Relaxed structures: RbScF2Cl2

One point defect at a time was put into RbScF2Cl2: Cl vacancy; Rb vacancy. The perfect cell has 24 atoms. Its lattice was held, and the atoms relaxed.

A neutral Cl vacancy in RbScF2Cl2 (P4/mmm), 24-atom cell, spin-polarized, relaxed in r2SCAN:
{"group": "I4mm", "cell": {"a": 8.093, "c": 17.029}, "sites": [["Cl", "2a", 0, 0, 0.1431], ["Cl", "2a", 0, 0, 0.3503], ["Cl", "2a", 0, 0, 0.8478], ["Cl", "4b", 0, 0.5, 0.1475], ["Cl", "4b", 0, 0.5, 0.3536], ["F", "8d", 0, 0.2496, 0.9974], ["F", "8d", 0, 0.2513, 0.5047], ["Rb", "8c", 0.2475, 0.2475, 0.2499], ["Sc", "2a", 0, 0, 0.5035], ["Sc", "2a", 0, 0, 0.997], ["Sc", "4b", 0, 0.5, 0.0001]]}

A neutral Cl vacancy in RbScF2Cl2 (P4/mmm), 24-atom cell, spin-polarized, relaxed in PBEsol:
{"group": "I4mm", "cell": {"a": 8.066, "c": 16.808}, "sites": [["Cl", "2a", 0, 0, 0.3466], ["Cl", "2a", 0, 0, 0.6442], ["Cl", "2a", 0, 0, 0.8494], ["Cl", "4b", 0, 0.5, 0.1486], ["Cl", "4b", 0, 0.5, 0.3528], ["F", "8d", 0, 0.2496, 0.4976], ["F", "8d", 0, 0.25, 0.0057], ["Rb", "8c", 0.2482, 0.2482, 0.7495], ["Sc", "2a", 0, 0, 0.0003], ["Sc", "2a", 0, 0, 0.497], ["Sc", "4b", 0, 0.5, 0.0005]]}

A neutral Rb vacancy in RbScF2Cl2 (P4/mmm), 24-atom cell, spin-polarized, relaxed in r2SCAN:
{"group": "I4/mmm", "cell": {"a": 8.093, "c": 17.029}, "sites": [["Cl", "16m", 0.2443, 0.2443, 0.3961], ["F", "16n", 0, 0.2506, 0.2482], ["Rb", "2b", 0, 0, 0.5], ["Rb", "4c", 0, 0.5, 0], ["Sc", "8f", 0.25, 0.25, 0.25]]}

A neutral Rb vacancy in RbScF2Cl2 (P4/mmm), 24-atom cell, spin-polarized, relaxed in PBEsol:
{"group": "I4/mmm", "cell": {"a": 8.066, "c": 16.808}, "sites": [["Cl", "16m", 0.2428, 0.2428, 0.3971], ["F", "16n", 0, 0.2507, 0.2476], ["Rb", "2b", 0, 0, 0.5], ["Rb", "4c", 0, 0.5, 0], ["Sc", "8f", 0.25, 0.25, 0.25]]}
